Relaxed surfaces of Te4Cd3Hg (P-4m2)

Miller indices refer to the conventional cell with roughly a = 4.6 Å, c = 13.0 Å. A slab's termination, or an adsorbate's site, needn't be the most stable one. Unless it was free, the lattice is the bulk crystal's, which may come from another functional.

A (114) slab (15 Cd, 5 Hg and 20 Te atoms), relaxed in r2SCAN+rVV10:
40
Lattice="6.5212 0 0 0 18.4362 0 0 0 23.6085" pbc="T T F"
Te 4.876 2.303 6.948
Te 4.843 6.912 6.982
Te 4.829 11.517 6.978
Te 4.835 16.138 6.98
Hg 6.161 4.618 7.787
Cd 6.141 9.221 7.786
Cd 6.127 13.825 7.777
Cd 6.162 18.428 7.788
Hg 3.508 2.296 9.375
Cd 3.417 6.897 9.401
Cd 3.425 11.516 9.406
Cd 3.399 16.131 9.392
Te 1.783 0.014 9.53
Te 1.786 4.583 9.538
Te 1.77 9.209 9.527
Te 1.762 13.817 9.515
Te 4.971 2.305 11.826
Cd 0.114 4.6 11.803
Te 4.973 6.902 11.8
Cd 0.105 9.21 11.804
Te 4.973 11.517 11.808
Cd 0.114 13.82 11.806
Te 4.971 16.115 11.782
Hg 0.098 18.428 11.804
Te 1.762 4.603 14.093
Te 1.77 9.21 14.081
Te 1.786 13.836 14.07
Te 1.783 18.406 14.078
Cd 3.399 2.289 14.216
Cd 3.425 6.903 14.202
Cd 3.417 11.523 14.208
Hg 3.508 16.124 14.233
Cd 6.127 4.594 15.831
Cd 6.141 9.198 15.822
Hg 6.161 13.801 15.821
Cd 6.162 18.428 15.821
Te 4.835 2.281 16.628
Te 4.829 6.902 16.631
Te 4.843 11.507 16.626
Te 4.876 16.117 16.66

A (100) slab (9 Cd, 3 Hg and 12 Te atoms), relaxed in r2SCAN+rVV10 with the first 8 atoms held:
24
Lattice="4.6112 0 0 0 13.0305 0 0 0 25.9079" pbc="T T F"
Cd 2.306 3.257 11.801
Te 0 4.879 11.801
Cd 2.306 9.774 11.801
Te 0 11.402 11.801
Cd 0 0 14.107
Te 2.306 1.628 14.107
Hg 0 6.515 14.107
Te 2.306 8.151 14.107
Te 0 5.01 6.938
Te 0 11.525 6.981
Cd 2.306 3.714 7.771
Cd 2.306 10.221 7.794
Hg 0 6.387 9.372
Cd 0 12.945 9.397
Te 2.306 1.577 9.533
Te 2.306 8.077 9.548
Te 0 4.811 16.361
Te 0 11.345 16.373
Cd 2.306 3.163 16.52
Cd 2.306 9.688 16.504
Cd 0 0.461 18.129
Hg 0 6.97 18.1
Te 2.306 1.756 18.945
Te 2.306 8.264 18.922

A (113) slab (24 Cd, 8 Hg and 32 Te atoms), relaxed in r2SCAN+rVV10 with the first 22 atoms held:
64
Lattice="13.0423 0 0 3.2606 16.2934 0 0 0 24.8104" pbc="T T F"
Cd 3.261 13.025 10.77
Cd 9.782 13.025 10.77
Te 8.151 10.744 11.097
Te 14.673 10.744 11.097
Cd 3.261 8.463 11.423
Cd 9.782 8.463 11.423
Te 1.63 6.183 11.749
Te 8.151 6.183 11.749
Cd 3.261 3.902 12.075
Cd 9.782 3.902 12.075
Te 1.63 1.625 12.405
Te 8.151 1.625 12.405
Hg 6.521 15.631 12.727
Hg 13.042 15.631 12.727
Te 4.891 13.344 13.048
Te 11.412 13.344 13.048
Cd 6.521 11.068 13.378
Cd 13.042 11.068 13.378
Te 4.891 8.787 13.704
Te 11.412 8.787 13.704
Cd 6.521 6.506 14.031
Cd 13.042 6.506 14.031
Te 1.9 5.89 7.087
Te 1.235 0.729 7.592
Hg 1.941 3.322 7.582
Te 7.91 0.908 7.701
Te 4.652 12.727 8.331
Te 11.119 12.665 8.295
Hg 9.812 2.467 8.614
Cd 6.049 15.046 8.828
Cd 12.453 14.981 8.831
Te 11.16 8.149 8.985
Te 4.633 8.197 8.959
Cd 13.301 6.392 9.217
Cd 12.459 10.529 9.41
Cd 5.965 10.551 9.418
Te 4.647 3.616 9.607
Te 11.656 3.822 9.927
Cd 5.939 6.039 10.034
Hg 13.11 1.332 10.068
Hg 6.442 1.604 10.157
Te 14.666 15.337 10.458
Te 8.21 15.387 10.468
Te 4.908 4.15 14.336
Te 11.386 4.223 14.367
Cd 6.547 1.797 14.747
Cd 13.013 1.932 14.69
Hg 2.719 13.369 14.776
Te 8.342 15.651 14.924
Te 14.648 15.953 15.054
Cd 9.205 8.935 15.404
Cd 2.695 9.035 15.366
Hg 10.197 12.943 15.702
Te 7.933 11.337 15.795
Te 14.35 11.355 15.894
Cd 9.182 4.395 16.048
Cd 2.723 4.618 15.974
Cd 3.284 0.866 16.124
Te 7.877 6.778 16.485
Te 14.39 6.907 16.495
Cd 12.36 16.038 16.76
Te 1.398 2.418 17.125
Te 7.91 2.222 17.153
Te 11.52 13.754 17.886

A (201) slab (15 Cd, 5 Hg and 20 Te atoms), relaxed in r2SCAN+rVV10 with the first 16 atoms held:
40
Lattice="4.6112 0 0 0 26.4657 0 0 0 25.4465" pbc="T T F"
Cd 0 25.662 10.595
Te 2.306 0.8 10.879
Cd 2.306 15.636 11.163
Te 0 17.234 11.446
Hg 0 5.612 11.731
Te 2.306 7.223 12.016
Cd 2.306 22.054 12.298
Te 0 23.657 12.582
Cd 0 12.028 12.866
Te 2.306 13.631 13.149
Cd 2.306 2.002 13.433
Te 0 3.599 13.716
Hg 0 18.443 14.001
Te 2.306 20.054 14.286
Cd 2.306 8.419 14.569
Te 0 10.023 14.852
Te 2.306 8.436 7.271
Hg 0 7.081 7.783
Te 0 24.892 7.849
Cd 2.306 23.509 8.364
Te 2.306 14.727 8.473
Te 0 4.528 8.939
Cd 0 13.297 9.017
Cd 2.306 3.165 9.553
Te 2.306 21.001 9.58
Cd 2.306 9.228 10.023
Hg 0 19.512 10.035
Te 0 10.835 10.295
Cd 0 24.797 15.266
Te 2.306 26.41 15.338
Cd 2.306 15.063 15.718
Te 0 16.635 16.073
Hg 0 5.109 16.417
Cd 2.306 21.865 16.382
Te 2.306 6.631 16.683
Cd 0 11.99 16.843
Cd 2.306 1.902 17.351
Te 0 22.991 17.397
Te 2.306 13.124 17.802
Te 0 2.988 18.337

A (201) slab (15 Cd, 5 Hg and 20 Te atoms), relaxed in r2SCAN+rVV10 with the first 16 atoms held:
40
Lattice="4.6112 0 0 0 26.4657 0 0 0 25.4478" pbc="T T F"
Cd 2.306 22.054 10.596
Te 0 23.657 10.88
Cd 0 12.028 11.163
Te 2.306 13.631 11.447
Cd 2.306 2.002 11.731
Te 0 3.599 12.013
Hg 0 18.443 12.298
Te 2.306 20.054 12.583
Cd 2.306 8.419 12.866
Te 0 10.023 13.15
Cd 0 24.859 13.434
Te 2.306 26.462 13.717
Cd 2.306 14.833 14.001
Te 0 16.43 14.284
Hg 0 4.809 14.569
Te 2.306 6.42 14.854
Te 0 4.822 7.21
Cd 2.306 3.493 7.796
Te 2.306 21.276 7.855
Hg 0 19.894 8.37
Te 0 11.107 8.48
Te 2.306 0.94 8.974
Cd 2.306 9.667 9.022
Te 0 17.368 9.549
Cd 0 26.018 9.547
Hg 0 5.577 9.99
Cd 2.306 15.925 10.042
Te 2.306 7.207 10.302
Cd 2.306 21.203 15.254
Te 0 22.813 15.35
Cd 0 11.47 15.725
Te 2.306 13.042 16.08
Cd 2.306 1.442 16.322
Hg 0 18.283 16.351
Te 0 2.974 16.642
Cd 2.306 8.385 16.844
Te 2.306 19.387 17.382
Cd 0 24.779 17.369
Te 0 9.518 17.798
Te 2.306 25.874 18.338
